Relaxed surfaces of AgZr5In2 (I4/mcm)

Miller indices refer to the conventional cell with roughly a = 11.2 Å, c = 5.5 Å. A slab's termination, or an adsorbate's site, needn't be the most stable one. Unless it was free, the lattice is the bulk crystal's, which may come from another functional.

A (110) slab (8 Ag, 16 In and 40 Zr atoms, net moment 36.5 μB), relaxed in r2SCAN:
64
Lattice="5.4179 0 0 0 16.1904 0 0 0 31.1904" pbc="T T F"
Ag 1.354 0 7.667
Ag 4.063 0 7.667
In 0 4.084 8.619
In 2.709 12.107 8.619
Zr 2.709 2.543 8.814
Zr 0 13.648 8.814
Zr 2.709 5.622 8.873
Zr 0 10.568 8.873
Zr 0 1.228 9.939
Zr 2.709 14.962 9.939
Zr 0 6.899 9.985
Zr 2.709 9.291 9.985
Zr 1.355 4.05 11.473
Zr 4.063 4.05 11.473
Zr 1.354 12.14 11.473
Zr 4.064 12.14 11.473
In 2.709 1.364 11.58
In 2.709 6.735 11.616
In 0 9.455 11.616
In 0 14.826 11.58
Zr 0 1.188 13.202
Zr 0 6.906 13.213
Zr 2.709 9.284 13.213
Zr 2.709 15.002 13.202
In 0 4.049 14.169
In 2.709 12.141 14.169
Zr 2.709 2.411 14.461
Zr 2.709 5.686 14.476
Zr 0 10.505 14.476
Zr 0 13.779 14.461
Ag 1.354 0 15.587
Ag 4.063 0 15.587
Ag 1.354 8.095 15.603
Ag 4.063 8.095 15.603
Zr 0 2.409 16.714
Zr 0 5.684 16.73
Zr 2.709 10.506 16.73
Zr 2.709 13.781 16.714
In 2.709 4.046 17.021
In 0 12.145 17.021
Zr 2.709 1.189 17.977
Zr 2.709 6.907 17.989
Zr 0 9.283 17.989
Zr 0 15.001 17.977
In 0 1.36 19.575
In 0 6.731 19.61
In 2.709 9.459 19.61
In 2.709 14.83 19.575
Zr 1.354 4.045 19.718
Zr 4.064 4.045 19.718
Zr 1.355 12.146 19.718
Zr 4.063 12.146 19.718
Zr 2.709 1.196 21.205
Zr 0 14.994 21.205
Zr 2.709 6.867 21.252
Zr 0 9.323 21.252
Zr 0 2.473 22.318
Zr 2.709 13.717 22.318
Zr 0 5.553 22.377
Zr 2.709 10.638 22.377
In 2.709 4.012 22.571
In 0 12.179 22.571
Ag 1.354 8.095 23.523
Ag 4.063 8.095 23.523

A (110) slab (4 Ag, 8 In and 20 Zr atoms, net moment 18.2 μB), relaxed in r2SCAN with the first 12 atoms held:
32
Lattice="5.4179 0 0 2.709 8.0952 0 0 0 30.0257" pbc="T T F"
Zr 5.418 1.165 13.197
Zr 5.418 6.93 13.197
In 5.418 4.048 14.221
Zr 2.709 2.398 14.43
Zr 2.709 5.697 14.43
Ag 1.354 0 15.595
Ag 4.063 0 15.595
Zr 5.418 2.398 16.76
Zr 5.418 5.697 16.76
In 2.709 4.048 16.97
Zr 2.709 1.165 17.994
Zr 2.709 6.93 17.994
Ag 1.354 0 7.64
Ag 4.063 0 7.64
In 5.418 4.048 8.641
Zr 2.709 2.507 8.818
Zr 2.709 5.589 8.818
Zr 5.418 1.207 9.934
Zr 5.418 6.888 9.934
Zr 1.354 4.048 11.489
Zr 4.064 4.048 11.489
In 2.709 1.367 11.576
In 2.709 6.728 11.576
In 5.418 1.359 19.613
In 5.418 6.736 19.613
Zr 1.357 4.048 19.698
Zr 4.061 4.048 19.698
Zr 2.709 1.207 21.234
Zr 2.709 6.888 21.234
Zr 5.418 2.525 22.327
Zr 5.418 5.571 22.327
In 2.709 4.048 22.574

A (101) slab (6 Ag, 12 In and 30 Zr atoms, net moment 20.3 μB), relaxed in r2SCAN:
48
Lattice="8.5364 0 0 0.8597 8.493 0 0 0 28.9452" pbc="T T F"
Zr 1.426 4.767 7.856
In 6.556 0.624 7.985
Ag 2.183 1.97 8.211
Zr 7.08 6.166 8.332
Zr 5.019 3.187 8.393
In 3.986 6.048 8.684
Zr 1.516 7.739 8.679
Zr 7.967 2.946 9.332
Zr 4.046 0.21 9.828
In 8.979 5.518 10.549
Zr 2.87 3.668 10.571
Ag 1.348 1.166 10.765
Zr 6.025 5.391 10.78
Zr 8.015 8.329 10.97
In 5.58 2.409 11.27
Zr 2.875 6.887 11.622
Zr 8.304 3.152 12.468
In 5.579 7.57 12.8
Zr 3.156 1.643 13.108
Ag 0.439 0.368 13.234
Zr 5.132 4.624 13.236
Zr 8.289 6.308 13.45
In 2.193 4.508 13.611
Zr 6.244 1.336 14.146
Zr 3.152 7.157 14.8
In 7.203 3.985 15.334
Zr 1.107 2.185 15.495
Zr 4.264 3.869 15.709
Ag 8.958 8.125 15.711
Zr 6.24 6.85 15.838
In 3.817 0.923 16.145
Zr 1.092 5.341 16.478
Zr 6.521 1.606 17.323
In 3.816 6.084 17.675
Zr 1.381 0.164 17.975
Zr 3.371 3.102 18.165
Ag 8.048 7.327 18.18
In 0.417 2.975 18.396
Zr 6.526 4.825 18.374
Zr 5.35 8.283 19.118
Zr 1.429 5.547 19.613
Zr 7.88 0.754 20.267
In 5.41 2.445 20.262
Zr 2.316 2.327 20.614
Zr 4.377 5.306 20.552
Ag 7.213 6.523 20.735
In 2.84 7.869 20.96
Zr 7.97 3.726 21.089

A (001) slab (8 Ag, 16 In and 40 Zr atoms, net moment 29.3 μB), relaxed in r2SCAN:
64
Lattice="11.4483 0 0 0 11.4483 0 0 0 25.8358" pbc="T T F"
Ag 0 0 7.41
Zr 0 5.724 7.57
In 3.795 1.895 8.778
In 9.523 3.795 8.813
In 1.926 7.653 8.813
In 7.653 9.554 8.778
Zr 8.951 0.862 9.03
Zr 0.849 2.603 8.993
Zr 3.055 4.834 9.024
Zr 8.394 6.615 9.024
Zr 10.599 8.845 8.993
Zr 2.498 10.586 9.03
Zr 6.595 3.14 9.061
Zr 4.853 8.308 9.061
Zr 5.724 0 10.028
Ag 5.724 5.724 10.02
Ag 0 0 10.183
Zr 0 5.724 10.199
Zr 4.882 3.202 11.501
Zr 8.214 4.868 11.525
Zr 3.234 6.581 11.525
Zr 6.567 8.246 11.501
Zr 2.525 0.844 11.552
In 7.611 1.87 11.613
Zr 10.584 2.498 11.577
Zr 0.864 8.95 11.577
In 3.837 9.579 11.613
Zr 8.924 10.604 11.552
In 1.895 3.811 11.655
In 9.553 7.638 11.655
Zr 5.724 0 12.89
Zr 0 5.724 12.946
Ag 5.724 5.724 12.868
Ag 0 0 12.968
In 3.829 1.914 14.181
In 9.561 3.854 14.222
In 1.887 7.594 14.222
In 7.619 9.535 14.181
Zr 8.958 0.857 14.31
Zr 0.843 2.522 14.335
Zr 6.588 3.226 14.259
Zr 3.2 4.88 14.284
Zr 8.249 6.568 14.284
Zr 4.86 8.222 14.259
Zr 10.606 8.926 14.335
Zr 2.49 10.592 14.31
Zr 5.724 0 15.637
Ag 5.724 5.724 15.653
Ag 0 0 15.816
Zr 0 5.724 15.808
Zr 2.669 0.891 16.812
Zr 10.577 2.584 16.775
Zr 4.875 3.121 16.843
Zr 8.222 4.862 16.806
Zr 3.226 6.586 16.806
Zr 6.573 8.327 16.843
Zr 0.871 8.864 16.775
Zr 8.779 10.558 16.812
In 7.65 1.929 17.023
In 3.798 9.519 17.023
In 1.929 3.829 17.058
In 9.519 7.619 17.058
Zr 5.724 0 18.265
Ag 5.724 5.724 18.426

A (112) slab (8 Ag, 16 In and 40 Zr atoms, net moment 27.6 μB), relaxed in r2SCAN:
64
Lattice="8.5364 0 0 0 16.1904 0 0 0 26.3224" pbc="T T F"
Ag 2.191 0.107 7.976
Zr 5.042 1.033 7.953
In 6.464 14.627 8.146
Zr 7.88 0.986 8.804
In 0.47 3.819 8.904
Zr 6.031 3.752 9.241
Zr 0.639 13.756 9.182
Zr 0.571 10.598 9.276
Zr 6.19 11.875 9.253
In 3.118 12.108 9.642
Zr 2.854 5.452 9.776
Zr 2.922 2.33 9.882
Zr 3.993 14.984 9.988
Zr 4.092 9.269 10.236
Ag 1.346 8.035 10.35
In 5.604 6.656 10.392
Ag 1.352 0 10.659
In 5.558 1.273 10.873
Zr 7.052 9.26 11.191
Zr 7.176 14.981 11.184
Zr 8.324 5.674 11.323
Zr 8.253 2.37 11.595
In 8.079 12.144 11.588
Zr 5.133 4.038 11.851
Zr 5.15 12.142 11.854
Zr 1.988 10.43 12.162
Zr 1.979 13.8 12.202
In 2.126 4.004 12.372
Zr 3.128 6.915 12.431
Zr 3.092 1.151 12.809
Ag 0.457 8.069 13.042
In 4.71 14.825 13.091
In 4.686 9.46 13.231
Ag 0.403 0.027 13.281
Zr 6.304 6.944 13.513
Zr 6.268 1.18 13.891
In 7.27 4.091 13.95
Zr 7.417 10.485 14.121
Zr 7.408 13.855 14.16
Zr 4.263 4.057 14.471
Zr 4.246 12.144 14.469
Zr 1.143 5.725 14.727
In 1.317 12.142 14.734
Zr 1.072 2.421 15
Zr 2.22 9.305 15.139
Zr 2.344 15.025 15.131
In 3.839 6.822 15.449
Ag 8.045 8.095 15.664
In 3.792 1.439 15.93
Ag 8.05 0.06 15.973
Zr 5.304 15.017 16.086
Zr 5.403 9.302 16.334
Zr 6.474 5.765 16.44
Zr 6.542 2.644 16.547
In 6.278 12.177 16.68
Zr 0.288 13.687 17.047
Zr 3.365 4.343 17.081
Zr 0.221 10.53 17.14
Zr 3.206 12.411 17.069
In 0.39 4.276 17.418
Zr 1.516 7.109 17.518
In 2.932 9.658 18.177
Ag 7.205 7.988 18.346
Zr 4.354 7.062 18.37

A (411) slab (10 Ag, 20 In and 50 Zr atoms, net moment 34.6 μB), relaxed in r2SCAN:
80
Lattice="11.4707 0 0 1.8744 12.5261 0 0 0 26.387" pbc="T T F"
Ag 8.68 7.233 7.646
Zr 7.879 0.723 7.826
In 12.226 10.059 7.767
Zr 3.861 9.187 7.922
In 2.929 1.881 8.158
In 10.536 1.895 8.183
Zr 5.887 6.086 8.175
Zr 6.546 11.882 8.264
Zr 0.943 4.226 8.368
Zr 8.649 4.319 8.38
In 2.82 6.564 8.573
Zr 9.245 10.133 8.6
Zr 2.973 12.077 8.557
Zr 5.882 2.599 8.739
Ag 6.658 8.873 8.719
Zr 11.332 7.309 9.034
Zr 3.847 4.026 10.047
Zr 11.637 12.024 10.043
Ag 4.824 10.376 10.217
In 6.661 0.16 10.357
Zr 8.457 7.234 10.548
Zr 2.064 9.075 10.489
Zr 0.845 2.202 10.628
In 6.656 4.755 10.718
In 10.496 4.816 10.703
Zr 4.922 7.404 10.721
Zr 8.662 2.364 10.781
Zr 3.654 0.602 10.918
In 10.483 9.465 11.189
Zr 1.888 5.544 11.294
Ag 2.853 11.805 11.422
Zr 7.423 10.118 11.489
Zr 5.913 2.375 12.434
Zr 11.424 6.997 12.547
Ag 10.516 0.744 12.6
In 2.856 3.094 12.736
Zr 9.724 11.925 13.011
Zr 8.46 5.094 13.097
Zr 4.646 10.116 13.141
Zr 4.861 5.328 13.246
In 2.806 7.733 13.178
In 6.701 7.711 13.209
Zr 12.517 10.349 13.29
Zr 11.254 3.519 13.376
In 6.651 12.35 13.651
Ag 8.587 2.174 13.787
Zr 9.553 8.447 13.84
Zr 1.72 0.543 13.953
Zr 2.084 5.326 14.898
Ag 6.654 3.639 14.965
Zr 7.619 9.9 15.093
In 10.495 5.978 15.198
Zr 3.978 2.316 15.469
Zr 10.441 0.554 15.606
Zr 4.584 8.04 15.666
In 10.481 10.628 15.684
In 2.85 10.689 15.669
Zr 6.787 0.716 15.759
Zr 12.52 8.21 15.839
Zr 7.443 6.369 15.898
In 0.971 2.758 16.03
Ag 4.683 5.068 16.17
Zr 9.34 3.42 16.344
Zr 5.66 11.418 16.34
Zr 9.646 8.135 17.353
Zr 1.75 0.319 17.648
Ag 2.849 6.571 17.668
Zr 6.534 3.366 17.83
Zr 11.733 5.311 17.787
In 6.687 8.88 17.814
Zr 12.328 11.125 18.007
Zr 8.564 11.218 18.019
Zr 2.961 3.562 18.123
In 4.703 1.037 18.229
In 8.567 1.023 18.204
Zr 3.619 9.358 18.212
Zr 5.645 6.257 18.465
Zr 11.224 2.194 18.561
In 8.751 5.385 18.62
Ag 12.297 8.211 18.741

A (111) slab (10 Ag, 20 In and 50 Zr atoms, net moment 33 μB), relaxed in r2SCAN:
80
Lattice="12.6656 0 0 -2.3176 12.4518 0 0 0 26.2564" pbc="T T F"
In 9.18 1.155 7.654
In 4.405 1.547 8.333
Zr 8.67 6.633 8.362
Zr 10.579 8.899 8.351
Ag 5.819 5.605 8.511
Ag -1.602 11.871 8.529
Zr 11.88 2.033 8.646
Zr -0.493 5.699 8.585
Zr 2.949 6.733 8.647
Zr 4.578 11.921 8.591
In 1.769 3.824 8.88
Zr 7.092 2.91 9.014
Zr 1.244 11.174 9.069
Zr 5.977 8.581 9.196
Zr 8.132 11.255 9.159
In 9.813 4.112 9.616
In 0.565 8.292 9.652
Zr 2.254 1.217 10.489
Zr 4.391 3.77 10.466
In 8.606 8.641 10.584
Zr 9.227 1.313 10.724
Zr 3.23 9.397 10.667
Zr 10.955 6.666 10.826
Ag 12.125 0.402 10.92
Zr 5.708 0.499 10.861
Ag 4.663 6.672 10.891
Zr 7.475 5.813 10.984
Zr -1.508 10.255 10.991
In 5.716 11.039 11.18
Zr -0.377 3.428 11.262
Zr 1.755 5.976 11.25
In 6.867 3.016 12.083
In 1.128 11.359 12.101
Zr 6.281 8.444 12.633
Zr 8.356 10.948 12.661
In 2.269 3.384 12.793
Zr 9.556 4.091 12.879
Zr 0.579 8.512 12.88
Ag 3.41 7.65 13.106
Zr 9.795 7.652 13.106
Zr 4.568 1.463 13.15
Ag 10.954 1.465 13.15
Zr 1.119 0.603 13.376
Zr 4.807 5.024 13.378
In -0.571 5.731 13.463
Zr 8.083 0.671 13.623
Zr 3.689 10.619 13.596
In 7.496 6.099 14.173
In -1.747 10.208 14.156
Zr -0.057 3.139 15.006
Zr 2.075 5.687 14.994
In 6.33 10.527 15.077
Zr 6.888 3.302 15.273
Ag 2.238 8.713 15.337
Zr 0.888 11.312 15.266
Zr 3.408 2.449 15.431
Ag 9.7 2.443 15.365
Zr 8.655 8.616 15.396
Zr 5.137 7.802 15.533
Zr 8.816 12.169 15.59
In 5.757 0.474 15.673
Zr 9.973 5.345 15.79
Zr -0.556 7.898 15.767
In 1.133 0.823 16.604
In 4.551 5.003 16.64
Zr 8.387 0.534 17.061
Zr 3.914 10.312 17.098
Zr 7.271 6.204 17.243
Zr -1.864 10.393 17.187
In -0.071 5.291 17.376
Zr 11.414 2.382 17.61
Zr 2.483 7.082 17.61
Zr 2.19 3.416 17.671
Ag 8.545 3.51 17.745
Zr 7.468 9.646 17.666
Ag 0.982 9.696 17.728
Zr 3.784 0.216 17.905
Zr 5.694 2.482 17.894
In 9.958 7.568 17.923
In 5.183 7.96 18.603

A (321) slab (8 Ag, 16 In and 40 Zr atoms, net moment 31.7 μB), relaxed in r2SCAN:
64
Lattice="8.5364 0 0 4.2381 15.1828 0 0 0 25.0017" pbc="T T F"
In 3.812 4.888 7.551
Ag 7.268 7.393 7.673
Zr 9.281 15.054 7.808
In 2.1 0.429 7.87
Zr 1.203 3.376 8.135
Zr 9.009 9.853 8.099
Zr 6.964 12.579 8.069
Zr 10.012 6.543 8.544
Zr 3.709 10.841 8.605
In 7.209 1.779 8.686
Zr 6.552 4.803 8.946
Ag 6.334 9.731 8.932
Zr 4.531 7.41 9.04
Zr 4.073 14.014 9.031
Zr 4.23 2.175 9.092
In 9.848 12.582 9.079
In 10.692 8.992 10.281
Zr 3.394 4.321 10.498
Zr 7.907 7.707 10.55
Ag 5.574 11.901 10.506
Zr 7.419 14.274 10.464
Zr 1.055 1.606 10.656
In 8.955 4.721 10.764
Zr 10.471 15.152 10.946
Zr 8.259 10.847 11.116
Zr 6.54 3.139 11.621
In 5.509 6.145 11.613
Zr 4.897 9.229 11.564
Zr 11.356 11.771 11.652
Zr 2.545 6.496 11.826
Ag 4.721 14.111 11.86
In 3.812 1.783 12.058
In 8.963 13.399 12.944
Ag 8.053 1.071 13.142
Zr 10.23 8.687 13.176
Zr 1.418 3.412 13.35
Zr 7.877 5.953 13.437
In 7.265 9.038 13.388
Zr 6.234 12.044 13.381
Zr 4.515 4.336 13.885
Zr 2.304 0.031 14.055
In 3.82 10.462 14.238
Zr 11.72 13.576 14.346
Zr 5.355 0.908 14.538
Ag 7.201 3.282 14.496
Zr 4.867 7.476 14.452
Zr 9.38 10.862 14.503
In 2.082 6.191 14.72
In 2.927 2.601 15.923
Zr 8.545 13.008 15.91
Zr 8.701 1.168 15.971
Zr 8.244 7.773 15.961
Ag 6.441 5.452 16.07
Zr 6.223 10.38 16.055
In 5.566 13.404 16.316
Zr 9.065 4.342 16.397
Zr 2.763 8.64 16.457
Zr 5.81 2.604 16.932
Zr 3.766 5.33 16.902
Zr 11.571 11.807 16.866
In 10.675 14.754 17.132
Zr 3.493 0.129 17.193
Ag 5.507 7.79 17.328
In 8.962 10.295 17.451

A (301) slab (8 Ag, 16 In and 40 Zr atoms, net moment 23.3 μB), relaxed in r2SCAN:
64
Lattice="11.4483 0 0 5.7242 9.9404 0 0 0 27.5088" pbc="T T F"
In 1.733 2.638 7.684
Zr 4.676 1.906 8.302
Ag 5.742 6.52 8.251
Zr 11.779 6.125 8.371
Zr 3.296 5.043 8.463
Zr 14.456 8.15 8.456
In 7.588 1.115 8.901
Zr 10.524 1.496 8.894
In 9.444 4.449 9.039
Zr 6.504 3.961 9.617
Ag 5.756 8.82 9.714
Zr 11.407 8.761 9.718
Zr 8.298 7.252 9.791
Zr 2.495 0.624 9.945
Zr 12.209 3.664 10.303
In 13.329 6.644 10.737
In 3.769 3.336 10.815
Zr 4.857 6.313 11.085
Zr 14.639 9.431 11.233
Zr 5.739 1.107 11.34
Ag 11.453 1.032 11.517
Zr 8.897 2.699 11.468
Zr 10.557 5.994 11.647
In 7.609 5.505 12.143
In 9.573 8.912 12.126
Zr 6.629 8.451 12.673
Zr 2.509 1.683 12.999
Zr 5.758 3.309 13.017
Ag 11.418 3.301 13.04
Zr 13.989 4.944 13.111
Zr 12.311 8.169 13.22
In 7.621 1.098 13.75
In 15.275 7.761 13.758
Zr 10.586 0.69 14.289
Zr 8.908 3.915 14.398
Zr 5.69 5.55 14.492
Ag 11.479 5.558 14.469
Zr 8.94 7.176 14.51
Zr 4.82 0.408 14.836
In 3.84 3.354 15.366
In 7.599 9.887 15.383
Zr 12.34 2.865 15.862
Zr 14 6.16 16.041
Ag 11.444 7.827 15.992
Zr 5.709 7.752 16.168
Zr 13.982 9.369 16.276
Zr 6.592 2.546 16.424
In 7.679 5.523 16.694
In 9.568 2.215 16.772
Zr 10.688 5.194 17.206
Zr 8.953 8.235 17.564
Zr 3.151 1.607 17.718
Ag 5.692 0.039 17.795
Zr 11.49 0.098 17.791
Zr 4.944 4.898 17.892
In 13.453 4.41 18.47
Zr 12.372 7.363 18.614
In 15.309 7.744 18.608
Zr 8.152 3.816 19.046
Zr 8.44 0.709 19.053
Zr 11.118 2.734 19.138
Zr 6.773 6.953 19.207
Ag 5.707 2.339 19.258
In 9.715 6.221 19.825

A (210) slab (10 Ag, 20 In and 50 Zr atoms, net moment 39.3 μB), relaxed in r2SCAN:
80
Lattice="5.4179 0 0 0 25.5992 0 0 0 26.9303" pbc="T T F"
In 0 20.52 7.52
Zr 2.709 10.889 7.827
Zr 2.709 14.788 7.935
In 0 0.709 8.143
In 0 9.354 8.058
Zr 2.709 2.468 8.298
Ag 1.345 5.174 8.299
Ag 4.073 5.174 8.299
Zr 1.351 17.997 8.457
Zr 4.067 17.997 8.457
Zr 0 12.445 8.572
Zr 0 23.282 8.566
Zr 2.709 7.91 8.686
Zr 2.709 21.256 8.95
In 0 15.434 9.136
Zr 2.709 24.966 9.167
Zr 0 3.057 10.115
In 2.709 12.803 10.114
Zr 0 7.038 10.204
Zr 0 20.416 10.604
Zr 1.355 10.203 10.77
Zr 4.063 10.203 10.77
Zr 2.709 15.766 10.769
Zr 2.709 4.661 10.851
In 2.709 18.843 10.926
In 2.709 1.644 11.033
Ag 1.373 23.02 11.039
Ag 4.045 23.02 11.039
Zr 0 0.045 11.295
Zr 0 13.517 11.533
Zr 0 17.325 11.634
In 2.709 7.663 11.651
In 0 5.067 12.504
Zr 2.709 21.132 12.886
Zr 2.709 24.902 12.932
Zr 2.709 12.715 13.12
Zr 0 8.017 13.284
In 0 11.065 13.344
Zr 1.341 2.56 13.465
Zr 4.077 2.56 13.465
Ag 1.357 15.36 13.465
Ag 4.061 15.36 13.465
In 0 19.654 13.586
Zr 0 22.702 13.646
Zr 2.709 18.004 13.81
Zr 2.709 5.817 13.998
Zr 2.709 9.587 14.044
In 0 0.053 14.427
Zr 0 13.394 15.296
In 2.709 23.056 15.279
Zr 0 17.202 15.397
Zr 0 5.075 15.635
In 2.709 3.476 15.897
Ag 1.373 7.699 15.891
Ag 4.045 7.699 15.891
In 2.709 11.876 16.004
Zr 2.709 0.459 16.08
Zr 2.709 14.953 16.162
Zr 1.355 20.516 16.16
Zr 4.063 20.516 16.16
Zr 0 10.303 16.327
Zr 0 23.682 16.727
Zr 0 2.063 16.816
In 2.709 17.916 16.817
Zr 2.709 5.754 17.763
In 0 15.285 17.794
Zr 2.709 9.463 17.98
Zr 2.709 22.809 18.244
Zr 0 7.437 18.364
Zr 0 18.274 18.358
Zr 1.351 12.722 18.473
Zr 4.067 12.722 18.473
Zr 2.709 2.651 18.633
Ag 1.345 25.545 18.632
Ag 4.073 25.545 18.632
In 0 4.411 18.787
In 0 21.365 18.872
Zr 2.709 15.931 18.995
Zr 2.709 19.83 19.103
In 0 10.199 19.41
